Relaxed structures from a DFT study of an adatom of W on free-standing monolayer 2H-WSe2

They can include metastable forms and reference structures, such as a clean host or a free molecule. Learned potentials proposed many of the starting structures, and made any amorphous part.

A slab (Se72W37, charge -2), relaxed in r2SCAN+rVV10:
109
Lattice="19.7951 0 0 -9.8975 17.143 0 0 0 19" pbc="T T F"
Se 0.001 2.192 7.315
Se 6.599 1.902 7.727
Se 9.898 1.907 7.734
Se 13.198 1.902 7.728
Se 4.975 4.772 7.734
Se 8.257 4.764 7.743
Se 11.54 4.764 7.743
Se 14.821 4.771 7.734
Se -3.3 7.634 7.727
Se 0.001 7.605 7.731
Se 3.301 7.634 7.727
Se -1.649 10.473 7.744
Se 1.65 10.473 7.744
Se 0.001 13.329 7.736
Se -8.084 16.076 7.652
Se 8.084 16.076 7.652
Se -1.646 16.185 7.738
Se 1.647 16.185 7.738
Se 3.243 1.921 7.839
Se 16.554 1.921 7.84
Se -1.699 4.749 7.799
Se 1.701 4.749 7.799
Se 6.608 7.632 7.755
Se 9.898 7.631 7.756
Se 13.189 7.632 7.755
Se -4.948 10.477 7.755
Se 4.95 10.478 7.755
Se 8.26 10.496 7.779
Se 11.536 10.496 7.779
Se -6.603 13.326 7.817
Se -3.302 13.333 7.751
Se 3.303 13.333 7.751
Se 6.604 13.326 7.817
Se -4.944 16.202 7.786
Se 4.946 16.202 7.787
Se 9.898 13.372 7.866
W 0 0.181 8.729
W 6.625 0.009 9.41
W 9.898 0.001 9.398
W 13.171 0.009 9.41
W -1.374 2.794 9.416
W 1.375 2.794 9.416
W 8.248 2.847 9.402
W 11.548 2.847 9.402
W 5.005 2.895 9.409
W 14.792 2.894 9.409
W 0.001 5.729 9.404
W 6.609 5.716 9.409
W 9.898 5.718 9.41
W 13.187 5.716 9.409
W 3.381 5.764 9.411
W 16.416 5.763 9.411
W -4.935 8.573 9.414
W -1.643 8.565 9.405
W 1.645 8.565 9.405
W 4.936 8.573 9.414
W 8.253 8.578 9.426
W 11.543 8.578 9.426
W -6.583 11.404 9.441
W -3.291 11.427 9.415
W 0.001 11.429 9.404
W 3.292 11.427 9.415
W 6.584 11.404 9.441
W -4.916 14.282 9.443
W -1.641 14.278 9.406
W 1.642 14.278 9.406
W 4.917 14.282 9.443
W 9.898 11.429 9.468
W -8.211 14.299 9.52
W 8.212 14.3 9.52
W -6.603 17.088 9.471
W 6.605 17.088 9.472
W 0.001 0.005 11.009
Se 3.245 1.961 11.015
Se 16.551 1.961 11.015
Se -1.689 4.773 11.033
Se 1.69 4.773 11.033
Se 6.608 1.908 11.085
Se 9.898 1.904 11.065
Se 13.188 1.908 11.086
Se 4.977 4.773 11.085
Se 8.257 4.757 11.069
Se 11.54 4.757 11.069
Se 14.82 4.772 11.085
Se -3.291 7.633 11.091
Se 0.001 7.607 11.076
Se 3.293 7.633 11.091
Se 6.598 7.618 11.076
Se 9.898 7.612 11.085
Se 13.199 7.618 11.077
Se -4.923 10.459 11.09
Se -1.638 10.468 11.069
Se 1.639 10.468 11.069
Se 4.924 10.458 11.09
Se 8.24 10.462 11.112
Se 11.557 10.462 11.112
Se -6.535 13.272 11.115
Se -3.267 13.323 11.09
Se 0 13.327 11.073
Se 3.268 13.323 11.091
Se 6.537 13.272 11.115
Se 9.898 13.323 11.143
Se -4.871 16.204 11.092
Se -1.63 16.188 11.068
Se 1.631 16.188 11.068
Se 4.873 16.204 11.092
Se -7.861 15.987 11.481
Se 7.862 15.987 11.481
Se 0.001 2.271 11.685

A slab (Se72W37, charge -2), relaxed in HSE06:
109
Lattice="19.7233 0 0 -9.8616 17.0809 0 0 0 19" pbc="T T F"
Se 0.001 2.179 7.333
Se -8.018 16.007 7.629
Se 8.018 16.006 7.629
Se 6.577 1.899 7.739
Se 9.862 1.901 7.747
Se 13.146 1.899 7.739
Se 4.964 4.76 7.747
Se 14.76 4.759 7.747
Se -3.289 7.605 7.741
Se 0 7.571 7.746
Se 3.289 7.605 7.74
Se 0 13.28 7.749
Se -1.699 4.727 7.817
Se 1.699 4.727 7.817
Se 8.229 4.749 7.755
Se 11.495 4.749 7.755
Se 6.584 7.608 7.766
Se 9.862 7.606 7.766
Se 13.14 7.607 7.767
Se -4.929 10.439 7.766
Se -1.642 10.433 7.758
Se 1.642 10.433 7.758
Se 4.929 10.44 7.765
Se 8.229 10.46 7.785
Se 11.495 10.46 7.785
Se -6.573 13.276 7.824
Se -3.286 13.283 7.76
Se 3.286 13.284 7.76
Se 6.573 13.277 7.824
Se -4.92 16.145 7.797
Se -1.639 16.128 7.751
Se 1.64 16.128 7.751
Se 4.92 16.145 7.798
Se 3.227 1.925 7.86
Se 16.497 1.924 7.861
Se 9.862 13.327 7.867
W 0 0.13 8.679
W 6.602 0.013 9.419
W 9.862 0.002 9.408
W 13.122 0.013 9.419
W -1.357 2.78 9.431
W 1.358 2.78 9.431
W 8.22 2.839 9.412
W 11.504 2.839 9.412
W 4.995 2.892 9.419
W 14.729 2.891 9.42
W 0 5.705 9.417
W 3.378 5.744 9.421
W 6.591 5.7 9.418
W 9.862 5.701 9.418
W 13.133 5.7 9.418
W 16.346 5.744 9.422
W -4.917 8.544 9.423
W -1.638 8.531 9.415
W 1.639 8.531 9.415
W 4.918 8.544 9.422
W 8.224 8.552 9.432
W 11.5 8.552 9.432
W -6.56 11.364 9.445
W -3.279 11.386 9.423
W 0 11.387 9.413
W 3.28 11.386 9.423
W 6.56 11.364 9.445
W -4.894 14.23 9.447
W -1.635 14.227 9.415
W 1.635 14.227 9.415
W 4.894 14.23 9.447
W 9.862 11.391 9.467
W -8.178 14.258 9.513
W 8.179 14.258 9.513
W -6.578 17.028 9.475
W 6.578 17.027 9.476
Se 3.235 1.961 11.014
Se 16.489 1.961 11.015
Se -1.689 4.752 11.039
Se 1.69 4.753 11.038
W 9.861 17.075 10.95
Se 6.587 1.904 11.093
Se 9.862 1.898 11.071
Se 13.137 1.904 11.093
Se 8.23 4.742 11.075
Se 11.494 4.742 11.075
Se 4.967 4.761 11.092
Se 14.757 4.761 11.092
Se -3.282 7.606 11.098
Se 0 7.575 11.083
Se 3.283 7.607 11.098
Se 6.576 7.596 11.08
Se 9.862 7.589 11.088
Se 13.148 7.596 11.081
Se -4.907 10.424 11.093
Se -1.633 10.429 11.074
Se 1.634 10.429 11.074
Se 4.907 10.424 11.093
Se 8.212 10.431 11.112
Se 11.512 10.431 11.112
Se -6.515 13.23 11.11
Se 6.515 13.229 11.11
Se -3.256 13.275 11.095
Se 0 13.279 11.078
Se 3.256 13.275 11.095
Se 9.862 13.283 11.131
Se -4.854 16.145 11.094
Se -1.625 16.13 11.073
Se 1.625 16.13 11.073
Se 4.854 16.145 11.094
Se -7.826 15.93 11.473
Se 7.826 15.929 11.474
Se 0.001 2.254 11.667

A slab (Se72W37), relaxed in r2SCAN+rVV10:
109
Lattice="19.7951 0 0 -9.8975 17.143 0 0 0 19" pbc="T T F"
Se -8.169 16.13 6.726
Se 4.871 16.13 6.726
Se 8.248 16.241 6.732
Se 0.003 1.947 6.783
Se 3.305 1.922 6.816
Se 6.604 1.917 6.831
Se 9.893 1.917 6.831
Se 13.191 1.922 6.816
Se 16.494 1.947 6.783
Se -6.59 13.307 6.828
Se -3.293 13.31 6.832
Se -0.006 13.31 6.832
Se 3.291 13.307 6.828
Se -4.92 16.178 6.809
Se -1.649 16.183 6.822
Se 1.622 16.178 6.809
Se -1.649 4.762 6.864
Se 1.661 4.756 6.864
Se 4.954 4.782 6.856
Se 8.248 4.786 6.856
Se 11.543 4.782 6.855
Se 14.836 4.756 6.864
Se -3.303 7.605 6.871
Se 0.004 7.605 6.871
Se 3.309 7.626 6.872
Se 6.604 7.642 6.874
Se 9.893 7.642 6.874
Se 13.188 7.626 6.872
Se -4.951 10.459 6.859
Se -1.649 10.453 6.857
Se 1.652 10.459 6.859
Se 4.967 10.495 6.867
Se 8.248 10.504 6.872
Se 11.53 10.495 6.867
Se 6.648 13.383 6.866
Se 9.848 13.383 6.866
W 0.081 -0.001 8.359
W 16.416 -0.001 8.359
W -6.585 17.137 8.448
W 3.286 17.137 8.448
W 6.605 -0.001 8.485
W 9.892 -0.001 8.485
W 1.645 2.819 8.493
W 14.852 2.819 8.493
W 18.146 2.834 8.502
W 4.952 2.86 8.499
W 8.248 2.866 8.503
W 11.545 2.86 8.499
W 0.003 5.695 8.532
W 3.305 5.714 8.531
W 6.601 5.727 8.528
W 9.896 5.727 8.528
W 13.192 5.714 8.531
W 16.494 5.695 8.532
W -1.649 8.555 8.532
W 1.652 8.564 8.534
W 4.954 8.59 8.538
W 8.248 8.599 8.54
W 11.542 8.59 8.537
W 14.845 8.564 8.534
W -6.597 11.429 8.518
W -3.298 11.418 8.515
W -0.001 11.418 8.515
W 3.299 11.429 8.518
W 6.611 11.473 8.528
W 9.886 11.473 8.528
W -8.239 14.292 8.473
W -4.941 14.278 8.485
W -1.649 14.278 8.493
W 1.643 14.278 8.485
W 4.94 14.292 8.473
W 8.248 14.481 8.533
Se 3.308 1.875 10.146
Se 13.189 1.875 10.146
Se -8.238 16.19 10.106
Se -4.952 16.19 10.138
Se 1.654 16.19 10.138
Se 4.94 16.19 10.106
Se -0.042 1.842 10.215
Se 16.539 1.842 10.215
Se 6.6 1.898 10.159
Se 9.897 1.898 10.159
Se -1.649 4.737 10.186
Se 1.655 4.721 10.18
Se 14.842 4.721 10.18
Se 4.954 4.752 10.185
Se 8.248 4.761 10.185
Se 11.542 4.752 10.185
Se -3.301 7.603 10.198
Se 0.003 7.603 10.198
Se 3.306 7.621 10.199
Se 6.601 7.633 10.201
Se 9.895 7.633 10.2
Se 13.191 7.621 10.199
Se -4.949 10.479 10.188
Se -1.649 10.472 10.186
Se 1.65 10.479 10.188
Se 4.959 10.513 10.193
Se 8.248 10.522 10.201
Se 11.537 10.513 10.193
Se -6.599 13.348 10.157
Se -3.299 13.336 10.164
Se 0 13.336 10.164
Se 3.3 13.348 10.157
Se 6.625 13.438 10.166
Se 9.872 13.438 10.166
Se -1.649 16.188 10.153
W 8.248 16.92 10.274
Se 8.248 15.821 12.274

A slab (Se72W37), relaxed in HSE06:
109
Lattice="19.7233 0 0 -9.8616 17.0809 0 0 0 19" pbc="T T F"
Se -8.142 16.072 6.722
Se 4.855 16.072 6.722
Se 8.219 16.181 6.733
Se 0.004 1.94 6.776
Se 3.293 1.915 6.808
Se 6.58 1.909 6.821
Se 9.857 1.909 6.821
Se 13.144 1.915 6.807
Se 16.433 1.94 6.775
Se 4.936 4.765 6.845
Se 8.218 4.768 6.845
Se 11.501 4.765 6.845
Se -4.933 10.421 6.848
Se -1.643 10.414 6.846
Se 1.647 10.421 6.848
Se -6.567 13.26 6.819
Se -3.281 13.262 6.821
Se -0.005 13.262 6.821
Se 3.281 13.259 6.819
Se -4.903 16.118 6.799
Se -1.643 16.123 6.811
Se 1.616 16.118 6.799
Se -1.643 4.741 6.856
Se 1.655 4.737 6.856
Se 14.782 4.737 6.855
Se -3.291 7.576 6.86
Se 0.005 7.576 6.86
Se 3.297 7.598 6.862
Se 6.58 7.614 6.863
Se 9.857 7.614 6.863
Se 13.14 7.598 6.861
Se 4.95 10.458 6.858
Se 8.219 10.466 6.863
Se 11.487 10.458 6.858
Se 6.627 13.336 6.861
Se 9.81 13.336 6.861
W 0.08 0.003 8.353
W 16.357 0.003 8.353
W -6.558 17.076 8.437
W 3.272 17.076 8.437
W 6.581 -0.002 8.472
W 9.856 -0.002 8.471
W 1.64 2.808 8.482
W 4.934 2.85 8.486
W 11.503 2.85 8.485
W 14.797 2.807 8.482
W 18.08 2.822 8.492
W 8.218 2.855 8.489
W 0.003 5.674 8.519
W 3.294 5.693 8.517
W 6.577 5.705 8.514
W 9.86 5.705 8.514
W 13.143 5.692 8.517
W 16.434 5.674 8.519
W -1.643 8.524 8.518
W 1.646 8.532 8.52
W 14.791 8.532 8.519
W 4.937 8.558 8.524
W 8.218 8.566 8.527
W 11.5 8.558 8.523
W -6.573 11.387 8.505
W -3.286 11.376 8.5
W -0.001 11.376 8.5
W 3.287 11.387 8.505
W 6.589 11.43 8.518
W 9.848 11.43 8.518
W -8.208 14.239 8.464
W -4.923 14.226 8.472
W -1.643 14.226 8.479
W 1.637 14.226 8.472
W 4.922 14.239 8.464
W 8.218 14.425 8.526
Se 3.299 1.867 10.131
Se 6.577 1.891 10.142
Se 9.86 1.891 10.142
Se 13.138 1.867 10.131
Se -6.573 13.299 10.141
Se -3.286 13.287 10.146
Se 0 13.287 10.146
Se 3.287 13.299 10.141
Se -8.205 16.132 10.092
Se -4.933 16.131 10.122
Se -1.643 16.129 10.136
Se 1.646 16.131 10.122
Se 4.918 16.132 10.091
Se -0.041 1.838 10.202
Se 16.477 1.838 10.202
Se -1.643 4.719 10.17
Se 1.65 4.705 10.163
Se 4.937 4.735 10.168
Se 8.219 4.743 10.167
Se 11.5 4.735 10.168
Se 14.787 4.705 10.163
Se -3.289 7.576 10.18
Se 0.003 7.576 10.18
Se 3.294 7.593 10.181
Se 6.577 7.604 10.183
Se 9.86 7.604 10.183
Se 13.143 7.593 10.181
Se -4.93 10.441 10.17
Se -1.643 10.433 10.167
Se 1.644 10.441 10.17
Se 4.941 10.474 10.176
Se 8.219 10.481 10.187
Se 11.496 10.474 10.176
Se 6.598 13.388 10.154
Se 9.839 13.387 10.154
W 8.218 16.853 10.277
Se 8.219 15.77 12.278

A slab (Se72W37, charge +2), relaxed in HSE06:
109
Lattice="19.7233 0 0 -9.8616 17.0809 0 0 0 19" pbc="T T F"
Se 9.832 7.574 7.549
Se 13.154 7.615 7.53
Se 11.529 10.43 7.53
Se 4.817 16.066 7.475
Se 9.843 1.895 7.621
Se 13.167 1.939 7.628
Se 16.427 2.049 7.592
Se 8.17 4.724 7.599
Se 11.471 4.736 7.562
Se 14.786 4.778 7.621
Se -3.259 7.6 7.599
Se 6.533 7.56 7.599
Se -1.61 10.45 7.615
Se 1.66 10.436 7.641
Se 4.919 10.423 7.621
Se 8.194 10.412 7.562
Se -4.898 10.457 7.57
Se -6.553 13.304 7.599
Se -3.26 13.308 7.615
Se 0.034 13.304 7.635
Se 3.32 13.286 7.645
Se 6.619 13.279 7.628
Se 9.887 13.262 7.621
Se 8.345 16.048 7.593
Se -1.637 16.147 7.641
Se 1.661 16.16 7.645
Se 3.207 1.901 7.716
Se 6.53 1.895 7.652
Se -1.643 4.723 7.696
Se 1.607 4.674 7.717
Se 4.877 4.713 7.662
Se 0.011 7.569 7.659
Se 3.263 7.554 7.652
Se -8.237 16.143 7.696
Se -4.945 16.152 7.659
Se -0.096 1.842 7.857
W 16.437 0 8.936
W 9.835 5.691 9.23
W 13.095 5.747 9.21
W 8.203 8.519 9.23
W 11.499 8.537 9.193
W -4.934 8.555 9.226
W 9.881 11.313 9.21
W -6.563 11.377 9.225
W 6.579 0.002 9.313
W 9.873 0.016 9.301
W 13.203 0.055 9.274
W 4.899 2.832 9.344
W 8.199 2.849 9.286
W 11.491 2.869 9.266
W 14.785 2.914 9.332
W -3.3 5.734 9.3
W 3.259 5.673 9.344
W 6.551 5.68 9.283
W 1.648 8.542 9.313
W 4.923 8.523 9.286
W -1.641 8.557 9.286
W -3.269 11.398 9.261
W 0.021 11.401 9.293
W 3.306 11.388 9.301
W 6.587 11.363 9.266
W -8.189 14.202 9.3
W -4.915 14.227 9.286
W -1.621 14.245 9.293
W 8.273 14.193 9.332
W 1.681 14.255 9.299
W 5.006 14.253 9.274
W 1.593 2.817 9.423
W -0.011 5.686 9.354
W -6.586 17.075 9.354
W 17.943 2.907 9.467
W 9.845 16.932 9.467
Se 9.858 1.922 10.948
Se 13.118 1.934 10.949
Se 8.217 4.756 10.931
Se 11.477 4.782 10.901
Se 14.681 4.899 10.91
Se -3.316 7.649 10.935
Se 6.583 7.584 10.931
Se 9.862 7.592 10.877
Se 13.121 7.631 10.877
Se -4.93 10.439 10.898
Se 4.95 10.423 10.948
Se 8.237 10.395 10.902
Se 11.525 10.394 10.877
Se -1.64 10.46 10.943
Se 9.94 13.111 10.91
Se -6.539 13.231 10.935
Se 6.591 13.24 10.949
Se -3.267 13.278 10.943
Se 3.344 13.315 10.945
Se 1.698 16.165 10.945
Se 5.135 16.25 10.887
Se 3.282 1.877 11.041
Se 6.581 1.897 10.977
Se 4.933 4.746 10.986
Se 1.623 4.75 11.041
Se -1.676 4.858 11.041
Se -0.009 7.627 10.977
Se 3.29 7.597 10.977
Se 1.657 10.455 10.966
Se 0.03 13.302 10.957
Se -8.136 16.047 11.041
Se -4.904 16.106 10.977
Se -1.622 16.135 10.966
W 17.341 0.522 11.063
Se -0.107 1.837 11.174
Se 16.173 2.529 11.525
Se 8.633 15.588 11.525

A slab (Se72W37, charge +1, net moment 1 μB), relaxed in HSE06:
109
Lattice="19.7233 0 0 -9.8616 17.0809 0 0 0 19" pbc="T T F"
Se -0.002 1.923 6.841
Se 3.291 1.909 6.847
Se 13.146 1.908 6.847
Se 16.439 1.923 6.841
Se -8.167 16.091 6.789
Se -4.913 16.123 6.842
Se -1.644 16.125 6.847
Se 1.626 16.123 6.842
Se 4.881 16.091 6.789
Se 8.218 16.16 6.789
Se 6.578 1.903 6.853
Se 9.858 1.903 6.853
Se -1.643 4.734 6.883
Se 1.653 4.73 6.882
Se 14.783 4.73 6.882
Se 4.935 4.755 6.867
Se 8.218 4.757 6.865
Se 11.502 4.755 6.867
Se -3.29 7.573 6.881
Se 0.004 7.573 6.881
Se 3.295 7.592 6.877
Se 6.579 7.604 6.875
Se 9.858 7.604 6.875
Se 13.142 7.592 6.877
Se -4.933 10.424 6.869
Se -1.643 10.418 6.867
Se 1.647 10.424 6.869
Se 4.945 10.45 6.872
Se 11.491 10.449 6.872
Se 8.218 10.455 6.876
Se -6.573 13.267 6.852
Se -3.284 13.267 6.851
Se -0.003 13.268 6.851
Se 3.286 13.267 6.852
Se 6.624 13.325 6.884
Se 9.812 13.325 6.884
W -9.82 17.069 8.433
W 6.534 17.069 8.434
W 1.652 2.814 8.524
W 4.935 2.847 8.519
W 11.502 2.846 8.519
W 14.785 2.813 8.524
W 18.08 2.839 8.544
W 8.218 2.852 8.518
W 0.001 5.672 8.545
W 3.295 5.692 8.538
W 6.578 5.7 8.533
W 9.859 5.7 8.533
W 13.142 5.692 8.538
W 16.436 5.672 8.546
W -1.643 8.526 8.538
W 1.648 8.531 8.538
W 14.789 8.531 8.538
W 4.937 8.551 8.538
W 8.218 8.556 8.539
W 11.5 8.551 8.538
W -3.287 11.377 8.525
W 0 11.377 8.524
W 3.29 11.384 8.527
W 6.585 11.413 8.535
W 9.852 11.413 8.535
W 13.146 11.384 8.527
W -8.216 14.244 8.505
W -4.926 14.226 8.508
W -1.644 14.227 8.512
W 1.639 14.226 8.508
W 4.929 14.244 8.505
W -6.569 17.079 8.49
W -3.282 17.079 8.509
W -0.005 17.079 8.509
W 3.282 17.079 8.49
W 8.218 14.374 8.55
Se -8.21 16.124 10.15
Se 3.307 1.875 10.177
Se 6.579 1.892 10.177
Se 9.857 1.892 10.177
Se 13.129 1.875 10.177
Se -1.643 4.742 10.212
Se 1.656 4.721 10.193
Se 4.94 4.739 10.193
Se 8.218 4.743 10.191
Se 11.497 4.739 10.193
Se 14.78 4.72 10.193
Se -3.291 7.581 10.201
Se 0.004 7.581 10.201
Se 3.295 7.593 10.2
Se 6.578 7.599 10.199
Se 9.859 7.599 10.199
Se 13.141 7.593 10.2
Se -4.932 10.437 10.192
Se -1.643 10.433 10.191
Se 1.645 10.437 10.191
Se 4.939 10.459 10.196
Se 8.218 10.462 10.203
Se 11.498 10.458 10.196
Se -6.575 13.29 10.174
Se -3.287 13.283 10.177
Se -0.001 13.283 10.177
Se 3.288 13.29 10.174
Se 6.59 13.348 10.18
Se 9.847 13.348 10.18
Se -4.932 16.127 10.164
Se -1.644 16.127 10.173
Se 1.644 16.127 10.164
Se 4.923 16.124 10.15
Se -0.021 1.893 10.264
Se 16.458 1.892 10.264
W 8.219 16.984 10.402
Se 8.219 15.629 12.211

A slab (Se72W37), relaxed in HSE06:
109
Lattice="19.7233 0 0 -9.8616 17.0809 0 0 0 19" pbc="T T F"
Se -8.028 16.022 7.462
Se 4.966 4.742 7.642
Se 3.281 7.618 7.613
Se 6.605 7.574 7.63
Se 4.905 10.431 7.614
Se 8.238 10.409 7.643
Se 1.608 10.459 7.647
Se 6.607 1.898 7.689
Se 9.921 1.895 7.738
Se 3.273 1.955 7.694
Se 0.006 2.079 7.731
Se 8.273 4.724 7.681
Se 1.643 4.796 7.715
Se 13.18 7.542 7.738
Se -3.298 7.575 7.747
Se -0.027 7.61 7.686
Se 9.907 7.554 7.681
Se -4.942 10.43 7.708
Se 11.521 10.41 7.689
Se -1.676 10.451 7.689
Se -6.594 13.265 7.697
Se -3.313 13.3 7.694
Se -0.027 13.307 7.689
Se 3.258 13.299 7.686
Se 6.53 13.261 7.715
Se 9.805 13.269 7.694
Se 8.064 16.037 7.732
Se -1.642 16.145 7.708
Se 1.652 16.15 7.747
Se -4.923 16.159 7.696
Se 13.255 1.894 7.834
Se -1.65 4.742 7.809
Se 11.573 4.706 7.757
Se 14.849 4.655 7.834
Se 4.93 16.139 7.809
Se 16.6 1.803 8.057
W -9.769 17.028 8.938
W 3.244 0.041 9.307
W 4.957 2.864 9.332
W 6.604 5.69 9.308
W 3.341 5.754 9.294
W 4.938 8.537 9.273
W 8.236 8.516 9.308
W 1.646 8.567 9.307
W 6.549 11.31 9.294
W -0.022 11.4 9.336
W 3.265 11.372 9.307
W 9.86 11.356 9.333
W -4.96 14.251 9.348
W 11.447 14.251 9.307
W 6.575 0.015 9.363
W 8.243 2.847 9.363
W 11.544 2.827 9.438
W 1.69 2.943 9.425
W 9.891 5.677 9.366
W 13.185 5.67 9.438
W 0.007 5.772 9.403
W 11.518 8.519 9.363
W -4.935 8.554 9.393
W -1.646 8.572 9.369
W -3.309 11.405 9.361
W 13.136 11.379 9.363
W 8.157 14.146 9.425
W -1.67 14.244 9.361
W 1.615 14.22 9.369
W 4.867 14.189 9.403
W -0.014 17.078 9.393
W 14.863 2.806 9.547
W -3.277 5.72 9.459
W 3.269 17.059 9.46
W -1.476 3.014 9.65
W 6.513 16.852 9.651
Se -8.422 16.25 10.918
W 18.832 0.514 10.983
Se 3.332 1.918 11.009
Se 6.581 1.916 11.015
Se 4.962 4.774 10.972
Se 8.221 4.753 11.007
Se 1.763 4.917 11.006
Se 3.317 7.636 10.955
Se 6.577 7.59 10.953
Se 9.856 7.585 11.007
Se 0.034 7.682 11.025
Se 1.635 10.443 10.978
Se 4.907 10.39 10.956
Se 8.208 10.397 10.973
Se 11.493 10.424 11.016
Se -4.945 10.468 11.038
Se -1.654 10.474 11.018
Se 6.485 13.096 11.006
Se 3.225 13.21 11.025
Se 9.866 13.236 11.009
Se -6.631 13.319 10.99
Se -3.325 13.307 11.02
Se -0.036 13.276 11.019
Se -1.676 16.129 11.038
Se -4.988 16.164 10.99
Se 9.852 1.892 11.058
Se 13.152 1.869 11.145
Se 11.506 4.744 11.074
Se 14.819 4.756 11.145
Se 13.149 7.603 11.058
Se -3.285 7.663 11.067
Se 1.583 16.094 11.067
Se -1.619 4.963 11.176
Se 4.753 16.001 11.176
Se 16.566 1.823 11.275
Se 0.224 2.567 11.538
Se 7.751 15.604 11.538

A slab (Se72W37, charge -1, net moment 1 μB), relaxed in HSE06:
109
Lattice="19.7233 0 0 -9.8616 17.0809 0 0 0 19" pbc="T T F"
Se 0.001 2.276 7.436
Se -7.924 15.945 7.581
Se 7.923 15.944 7.58
Se 6.582 1.898 7.831
Se 9.862 1.898 7.844
Se 13.143 1.898 7.831
Se 8.223 4.741 7.846
Se 11.501 4.741 7.846
Se 4.945 4.751 7.839
Se 14.779 4.751 7.839
Se -3.286 7.61 7.836
Se 0 7.611 7.833
Se 3.287 7.61 7.836
Se 6.577 7.59 7.847
Se 9.862 7.586 7.845
Se 13.147 7.59 7.847
Se -4.918 10.428 7.841
Se -1.64 10.443 7.844
Se 1.64 10.443 7.844
Se 4.918 10.427 7.841
Se 8.219 10.429 7.84
Se 11.505 10.429 7.84
Se -3.27 13.278 7.837
Se 0 13.284 7.84
Se 3.27 13.278 7.837
Se -1.631 16.128 7.842
Se 1.632 16.128 7.842
Se 3.244 1.926 7.909
Se 16.481 1.926 7.909
Se -1.674 4.795 7.868
Se 1.675 4.795 7.868
Se -6.539 13.237 7.854
Se 6.539 13.237 7.855
Se 9.862 13.28 7.869
Se -4.884 16.136 7.853
Se 4.884 16.136 7.853
W -0.001 0.065 8.358
W 6.601 0.007 9.504
W 9.862 0 9.506
W 13.122 0.007 9.504
W 8.218 2.84 9.506
W 11.506 2.84 9.506
W -1.462 2.857 9.503
W 1.465 2.857 9.503
W 4.973 2.867 9.504
W 14.751 2.867 9.504
W 0 5.743 9.505
W 3.336 5.735 9.506
W 6.581 5.692 9.506
W 9.862 5.691 9.506
W 13.143 5.692 9.506
W 16.388 5.735 9.506
W -4.925 8.541 9.506
W -1.64 8.55 9.506
W 1.641 8.55 9.506
W 4.925 8.541 9.506
W 8.222 8.538 9.506
W 11.502 8.538 9.506
W -3.281 11.388 9.506
W 0 11.393 9.506
W 3.281 11.388 9.506
W 6.562 11.355 9.505
W 9.862 11.372 9.504
W 13.162 11.355 9.505
W -8.177 14.229 9.5
W -4.897 14.222 9.503
W -1.635 14.229 9.506
W 1.636 14.229 9.505
W 4.897 14.221 9.503
W 8.177 14.228 9.5
W -6.573 17.027 9.5
W 6.573 17.027 9.5
W -0.001 0.067 10.613
Se 3.242 1.924 11.096
Se 16.483 1.924 11.096
Se -1.673 4.792 11.141
Se 1.674 4.792 11.141
Se 9.862 13.283 11.135
Se 6.58 1.897 11.179
Se 9.862 1.898 11.167
Se 13.144 1.897 11.179
Se 4.944 4.749 11.172
Se 8.223 4.741 11.167
Se 11.501 4.741 11.166
Se 14.78 4.749 11.172
Se -3.286 7.61 11.177
Se 0 7.61 11.178
Se 3.287 7.61 11.177
Se 6.577 7.591 11.165
Se 9.862 7.587 11.168
Se 13.147 7.591 11.165
Se -4.919 10.429 11.17
Se -1.64 10.443 11.168
Se 1.64 10.443 11.168
Se 4.919 10.429 11.17
Se 8.219 10.431 11.17
Se 11.504 10.431 11.17
Se -6.542 13.241 11.151
Se 6.542 13.241 11.151
Se -3.271 13.28 11.173
Se 0 13.284 11.171
Se 3.272 13.279 11.173
Se -4.889 16.137 11.152
Se -1.632 16.128 11.169
Se 1.633 16.128 11.168
Se 4.889 16.136 11.152
Se 7.931 15.95 11.413
Se -7.931 15.95 11.413
Se 0.001 2.268 11.564
